Relaxed structures from a DFT study of CH3CH(O)CHN(CH2)CH2 adsorbed on Si-terminated NiSi2(111)

They can include metastable forms and reference structures, such as a clean host or a free molecule. Learned potentials proposed many of the starting structures, and made any amorphous part.

A slab (C5H9NNi36OSi72), relaxed in rev-vdW-DF2 with the first 54 atoms held:
124
Lattice="11.5344 0 0 -5.7672 9.9891 0 0 0 27.5" pbc="T T F"
Si 0 2.22 6
Si 3.845 2.22 6
Si 7.69 2.22 6
Si -1.922 5.55 6
Si 1.922 5.55 6
Si 5.767 5.55 6
Si -3.845 8.879 6
Si 0 8.879 6
Si 3.845 8.879 6
Ni 1.922 1.11 6.785
Ni 5.767 1.11 6.785
Ni 9.612 1.11 6.785
Ni 0 4.44 6.785
Ni 3.845 4.44 6.785
Ni 7.69 4.44 6.785
Ni -1.922 7.769 6.785
Ni 1.922 7.769 6.785
Ni 5.767 7.769 6.785
Si 0 0 7.57
Si 3.845 0 7.57
Si 7.69 0 7.57
Si -1.922 3.33 7.57
Si 1.922 3.33 7.57
Si 5.767 3.33 7.57
Si -3.845 6.659 7.57
Si 0 6.659 7.57
Si 3.845 6.659 7.57
Si 1.922 1.11 9.139
Si 5.767 1.11 9.139
Si 9.612 1.11 9.139
Si 0 4.44 9.139
Si 3.845 4.44 9.139
Si 7.69 4.44 9.139
Si -1.922 7.769 9.139
Si 1.922 7.769 9.139
Si 5.767 7.769 9.139
Ni 0 0 9.924
Ni 3.845 0 9.924
Ni 7.69 0 9.924
Ni -1.922 3.33 9.924
Ni 1.922 3.33 9.924
Ni 5.767 3.33 9.924
Ni -3.845 6.659 9.924
Ni 0 6.659 9.924
Ni 3.845 6.659 9.924
Si 0 2.22 10.709
Si 3.845 2.22 10.709
Si 7.69 2.22 10.709
Si -1.922 5.55 10.709
Si 1.922 5.55 10.709
Si 5.767 5.55 10.709
Si -3.845 8.879 10.709
Si 0 8.879 10.709
Si 3.845 8.879 10.709
Si -1.896 3.317 12.264
Si 1.952 3.327 12.274
Si 5.819 3.33 12.281
Si -3.814 6.629 12.27
Si 0.013 6.635 12.278
Si 3.877 6.647 12.283
Si -5.747 9.962 12.281
Si -1.884 9.961 12.276
Si 1.955 9.97 12.282
Ni 0.017 2.218 13.041
Ni 3.897 2.216 13.043
Ni 1.938 5.54 13.047
Ni -3.81 8.829 13.044
Ni 7.745 2.212 13.056
Ni -1.909 5.512 13.089
Ni 5.812 5.547 13.078
Ni 0.027 8.845 13.055
Ni 3.876 8.861 13.065
Si 1.949 1.082 13.662
Si 5.83 1.087 13.793
Si 3.878 4.444 13.811
Si 9.655 1.089 13.878
Si 0.027 4.423 13.866
Si 7.704 4.41 13.932
Si -1.889 7.731 13.863
Si 1.959 7.751 13.86
Si 5.801 7.76 13.904
Si 0.08 2.181 15.439
Si 3.975 2.228 15.423
Si 1.951 5.542 15.442
Si 7.787 2.188 15.466
Si -1.909 5.48 15.483
Si 5.815 5.56 15.497
Si -3.782 8.828 15.454
Si 0.059 8.83 15.451
Si 3.885 8.851 15.472
Ni 2.052 1.076 15.86
Ni 5.887 1.065 16.056
Ni 3.875 4.465 16.082
Ni 9.726 1.075 16.191
Ni 0.045 4.388 16.173
Ni -1.874 7.701 16.166
Ni 1.966 7.741 16.17
Ni 5.825 7.808 16.229
Ni 7.671 4.379 16.27
Si 3.916 0.009 16.791
Si 2.024 3.216 16.808
Si -1.884 3.287 16.932
Si -3.811 6.635 16.945
Si 0.05 6.612 16.895
Si 3.896 6.64 16.92
Si 1.992 9.978 16.91
Si 0.189 0.076 16.98
Si 5.636 3.205 17.049
O 0.811 0.452 18.506
C 3.806 0.544 18.687
C 2.306 2.535 18.676
N 3.615 1.956 18.881
C 4.793 2.806 18.871
H 0.203 2.384 18.954
H -2.794 9.961 19.114
H 4.752 0.235 19.157
C 1.063 1.715 19.157
H 2.273 3.47 19.265
H 4.541 3.783 19.308
H 5.577 2.328 19.48
C 1.122 1.437 20.657
H 1.971 0.787 20.91
H 0.197 0.939 20.975
H 1.227 2.379 21.214

A slab (C5H9NNi36OSi72), relaxed in rev-vdW-DF2 with the first 54 atoms held:
124
Lattice="11.5344 0 0 -5.7672 9.9891 0 0 0 27.5" pbc="T T F"
Si 0 2.22 6
Si 3.845 2.22 6
Si 7.69 2.22 6
Si -1.922 5.55 6
Si 1.922 5.55 6
Si 5.767 5.55 6
Si -3.845 8.879 6
Si 0 8.879 6
Si 3.845 8.879 6
Ni 1.922 1.11 6.785
Ni 5.767 1.11 6.785
Ni 9.612 1.11 6.785
Ni 0 4.44 6.785
Ni 3.845 4.44 6.785
Ni 7.69 4.44 6.785
Ni -1.922 7.769 6.785
Ni 1.922 7.769 6.785
Ni 5.767 7.769 6.785
Si 0 0 7.57
Si 3.845 0 7.57
Si 7.69 0 7.57
Si -1.922 3.33 7.57
Si 1.922 3.33 7.57
Si 5.767 3.33 7.57
Si -3.845 6.659 7.57
Si 0 6.659 7.57
Si 3.845 6.659 7.57
Si 1.922 1.11 9.139
Si 5.767 1.11 9.139
Si 9.612 1.11 9.139
Si 0 4.44 9.139
Si 3.845 4.44 9.139
Si 7.69 4.44 9.139
Si -1.922 7.769 9.139
Si 1.922 7.769 9.139
Si 5.767 7.769 9.139
Ni 0 0 9.924
Ni 3.845 0 9.924
Ni 7.69 0 9.924
Ni -1.922 3.33 9.924
Ni 1.922 3.33 9.924
Ni 5.767 3.33 9.924
Ni -3.845 6.659 9.924
Ni 0 6.659 9.924
Ni 3.845 6.659 9.924
Si 0 2.22 10.709
Si 3.845 2.22 10.709
Si 7.69 2.22 10.709
Si -1.922 5.55 10.709
Si 1.922 5.55 10.709
Si 5.767 5.55 10.709
Si -3.845 8.879 10.709
Si 0 8.879 10.709
Si 3.845 8.879 10.709
Si -1.897 3.309 12.282
Si 1.945 3.287 12.282
Si 5.801 3.31 12.281
Si 0.019 6.635 12.275
Si 3.887 6.641 12.277
Si -3.815 6.659 12.276
Si -5.725 9.978 12.272
Si -1.897 9.97 12.264
Si 1.957 9.983 12.282
Ni 3.878 2.174 13.048
Ni -1.905 5.541 13.049
Ni 1.951 5.507 13.046
Ni 0.012 8.863 13.041
Ni 3.906 8.875 13.044
Ni 0.019 2.186 13.083
Ni 7.721 2.203 13.063
Ni 5.813 5.543 13.052
Ni -3.804 8.882 13.085
Si 1.961 7.76 13.676
Si 0.012 4.412 13.824
Si 3.895 4.397 13.779
Si 1.952 1.11 13.917
Si 5.808 1.08 13.873
Si 9.632 1.085 13.912
Si 7.728 4.416 13.862
Si -1.89 7.753 13.873
Si 5.817 7.759 13.857
Si 3.921 2.151 15.449
Si 1.977 5.434 15.431
Si -1.895 5.53 15.449
Si 5.845 5.521 15.445
Si 0.083 8.822 15.445
Si 0.004 2.176 15.501
Si 7.732 2.197 15.472
Si -3.776 8.893 15.474
Si 3.918 8.851 15.457
Ni 2.023 7.668 15.879
Ni 3.947 4.353 16.035
Ni -0.005 4.408 16.101
Ni 5.855 1.027 16.183
Ni 9.596 1.036 16.242
Ni 1.958 1.15 16.249
Ni 7.739 4.416 16.17
Ni -1.845 7.753 16.183
Ni 5.855 7.759 16.159
Si 3.887 6.586 16.777
Si 3.888 0.001 16.893
Si -1.883 3.294 16.925
Si 5.812 3.27 16.904
Si -3.775 6.64 16.896
Si 0.169 6.637 16.873
Si -5.731 9.968 16.94
Si 1.976 3.476 17.016
Si 1.933 9.755 17.022
O 1.918 9.058 18.549
C 3.425 6.342 18.675
C 0.965 6.667 18.748
C 1.951 4.354 18.847
N 2.111 5.795 18.871
H -0.882 8.695 19.023
H 4.177 5.661 19.101
H 3.518 7.329 19.148
H 0.987 4.088 19.305
H 0.156 6.211 19.345
C 1.19 8.097 19.341
H 2.767 3.897 19.43
C -0.13 8.682 19.824
H 1.842 7.946 20.223
H 0.026 9.711 20.175
H -0.528 8.082 20.656

A slab (C5H9NNi36OSi72), relaxed in rev-vdW-DF2 with the first 54 atoms held:
124
Lattice="11.5344 0 0 -5.7672 9.9891 0 0 0 27.5" pbc="T T F"
Si 0 2.22 6
Si 3.845 2.22 6
Si 7.69 2.22 6
Si -1.922 5.55 6
Si 1.922 5.55 6
Si 5.767 5.55 6
Si -3.845 8.879 6
Si 0 8.879 6
Si 3.845 8.879 6
Ni 1.922 1.11 6.785
Ni 5.767 1.11 6.785
Ni 9.612 1.11 6.785
Ni 0 4.44 6.785
Ni 3.845 4.44 6.785
Ni 7.69 4.44 6.785
Ni -1.922 7.769 6.785
Ni 1.922 7.769 6.785
Ni 5.767 7.769 6.785
Si 0 0 7.57
Si 3.845 0 7.57
Si 7.69 0 7.57
Si -1.922 3.33 7.57
Si 1.922 3.33 7.57
Si 5.767 3.33 7.57
Si -3.845 6.659 7.57
Si 0 6.659 7.57
Si 3.845 6.659 7.57
Si 1.922 1.11 9.139
Si 5.767 1.11 9.139
Si 9.612 1.11 9.139
Si 0 4.44 9.139
Si 3.845 4.44 9.139
Si 7.69 4.44 9.139
Si -1.922 7.769 9.139
Si 1.922 7.769 9.139
Si 5.767 7.769 9.139
Ni 0 0 9.924
Ni 3.845 0 9.924
Ni 7.69 0 9.924
Ni -1.922 3.33 9.924
Ni 1.922 3.33 9.924
Ni 5.767 3.33 9.924
Ni -3.845 6.659 9.924
Ni 0 6.659 9.924
Ni 3.845 6.659 9.924
Si 0 2.22 10.709
Si 3.845 2.22 10.709
Si 7.69 2.22 10.709
Si -1.922 5.55 10.709
Si 1.922 5.55 10.709
Si 5.767 5.55 10.709
Si -3.845 8.879 10.709
Si 0 8.879 10.709
Si 3.845 8.879 10.709
Si -1.895 3.3 12.272
Si 1.958 3.317 12.282
Si 5.82 3.303 12.28
Si -3.824 6.631 12.273
Si 0.042 6.632 12.283
Si 3.874 6.636 12.282
Si -5.76 9.986 12.278
Si -1.884 9.984 12.273
Si 1.962 9.969 12.271
Ni 3.901 2.208 13.046
Ni -1.894 5.505 13.049
Ni -3.836 8.874 13.025
Ni 0.019 2.217 13.061
Ni 7.747 2.174 13.091
Ni 1.959 5.529 13.065
Ni 5.805 5.517 13.056
Ni 0.052 8.87 13.052
Ni 3.866 8.861 13.062
Si -1.892 7.749 13.649
Si 1.955 1.111 13.796
Si 5.787 7.745 13.827
Si 5.814 1.089 13.879
Si 9.677 1.07 13.941
Si 0.038 4.426 13.887
Si 3.883 4.42 13.87
Si 7.726 4.396 13.861
Si 1.96 7.746 13.885
Si 3.929 2.208 15.442
Si -3.841 8.882 15.41
Si 7.786 2.137 15.492
Si 0.052 2.227 15.475
Si -1.877 5.505 15.458
Si 1.985 5.517 15.476
Si 5.826 5.496 15.455
Si 0.056 8.841 15.461
Si 3.879 8.828 15.477
Ni -1.918 7.755 15.848
Ni 1.99 1.146 16.051
Ni 5.799 7.717 16.098
Ni 5.831 1.054 16.189
Ni 3.913 4.41 16.176
Ni 7.753 4.362 16.155
Ni 0.044 4.462 16.202
Ni 1.943 7.722 16.192
Ni 9.748 1.029 16.278
Si -3.747 6.656 16.836
Si -1.945 9.881 16.843
Si -1.845 3.289 16.938
Si 1.969 3.307 16.907
Si 5.823 3.283 16.897
Si 3.905 6.641 16.922
Si 1.995 9.937 16.945
Si -0.11 6.742 16.974
Si -5.491 9.881 17.079
O -4.852 9.509 18.602
C -3.246 6.96 18.739
C -2.318 9.273 18.736
C -0.828 7.302 18.834
N -2.148 7.856 18.975
H 2.275 1.019 19.06
H -2.991 5.967 19.14
H -4.163 7.328 19.216
H -0.079 8.024 19.193
H -1.508 9.788 19.285
C -3.635 9.927 19.255
H -0.759 6.375 19.426
C -3.834 9.715 20.752
H -3.971 8.652 20.993
H 1.042 0.276 21.084
H 2.806 0.098 21.308

A slab (C5H9NNi36OSi72), relaxed in rev-vdW-DF2 with the first 54 atoms held:
124
Lattice="11.5344 0 0 -5.7672 9.9891 0 0 0 27.5" pbc="T T F"
Si 0 2.22 6
Si 3.845 2.22 6
Si 7.69 2.22 6
Si -1.922 5.55 6
Si 1.922 5.55 6
Si 5.767 5.55 6
Si -3.845 8.879 6
Si 0 8.879 6
Si 3.845 8.879 6
Ni 1.922 1.11 6.785
Ni 5.767 1.11 6.785
Ni 9.612 1.11 6.785
Ni 0 4.44 6.785
Ni 3.845 4.44 6.785
Ni 7.69 4.44 6.785
Ni -1.922 7.769 6.785
Ni 1.922 7.769 6.785
Ni 5.767 7.769 6.785
Si 0 0 7.57
Si 3.845 0 7.57
Si 7.69 0 7.57
Si -1.922 3.33 7.57
Si 1.922 3.33 7.57
Si 5.767 3.33 7.57
Si -3.845 6.659 7.57
Si 0 6.659 7.57
Si 3.845 6.659 7.57
Si 1.922 1.11 9.139
Si 5.767 1.11 9.139
Si 9.612 1.11 9.139
Si 0 4.44 9.139
Si 3.845 4.44 9.139
Si 7.69 4.44 9.139
Si -1.922 7.769 9.139
Si 1.922 7.769 9.139
Si 5.767 7.769 9.139
Ni 0 0 9.924
Ni 3.845 0 9.924
Ni 7.69 0 9.924
Ni -1.922 3.33 9.924
Ni 1.922 3.33 9.924
Ni 5.767 3.33 9.924
Ni -3.845 6.659 9.924
Ni 0 6.659 9.924
Ni 3.845 6.659 9.924
Si 0 2.22 10.709
Si 3.845 2.22 10.709
Si 7.69 2.22 10.709
Si -1.922 5.55 10.709
Si 1.922 5.55 10.709
Si 5.767 5.55 10.709
Si -3.845 8.879 10.709
Si 0 8.879 10.709
Si 3.845 8.879 10.709
Si -1.885 3.318 12.28
Si 1.961 3.317 12.272
Si 5.806 3.307 12.28
Si -3.815 6.645 12.278
Si 3.866 6.63 12.272
Si 0.023 6.651 12.269
Si -5.733 9.969 12.28
Si -1.894 9.972 12.279
Si 1.951 9.968 12.279
Ni 0.054 2.216 13.047
Ni 3.871 8.834 13.047
Ni 3.889 2.203 13.061
Ni 7.729 2.198 13.065
Ni -1.885 5.539 13.054
Ni 1.93 5.535 13.069
Ni 5.795 5.524 13.052
Ni -3.813 8.861 13.066
Ni 0.032 8.866 13.065
Si 9.666 1.079 13.751
Si 3.866 4.425 13.824
Si 7.726 4.425 13.835
Si 5.807 7.739 13.846
Si 1.972 1.092 13.852
Si 5.805 1.094 13.871
Si 0.019 4.418 13.887
Si -1.885 7.752 13.866
Si 1.948 7.75 13.869
Si 0.088 2.191 15.443
Si 5.811 5.51 15.444
Si 3.907 8.81 15.436
Si 3.909 2.195 15.463
Si 7.777 2.178 15.486
Si -1.882 5.543 15.453
Si 1.917 5.529 15.45
Si -3.795 8.85 15.458
Si 0.032 8.864 15.464
Ni 9.729 1.039 15.984
Ni 3.841 4.431 16.098
Ni 7.745 4.403 16.118
Ni 2.009 1.082 16.161
Ni 5.849 1.108 16.176
Ni 0 4.396 16.216
Ni 5.828 7.711 16.156
Ni -1.879 7.757 16.179
Ni 1.951 7.75 16.181
Si 7.812 -0.001 16.897
Si 9.61 3.207 16.937
Si 1.959 3.308 16.897
Si 5.777 3.37 16.915
Si -3.795 6.599 16.904
Si 0.038 6.627 16.915
Si 3.88 6.631 16.883
Si -5.705 9.954 16.867
Si -1.835 9.987 16.92
O 5.569 3.699 18.567
C 8.306 0.318 18.796
C 9.403 2.596 18.834
H 3.555 9.925 18.95
H 10.311 2.016 19.049
N 8.245 1.743 19.121
H 7.465 4.316 19.168
H 1.83 9.769 19.441
C 7.08 2.221 19.493
H 9.373 3.469 19.498
C 6.657 3.645 19.51
H 6.295 1.484 19.681
H 5.721 5.115 20.763
C 6.124 4.098 20.861
H 5.317 3.433 21.198
H 6.925 4.103 21.615
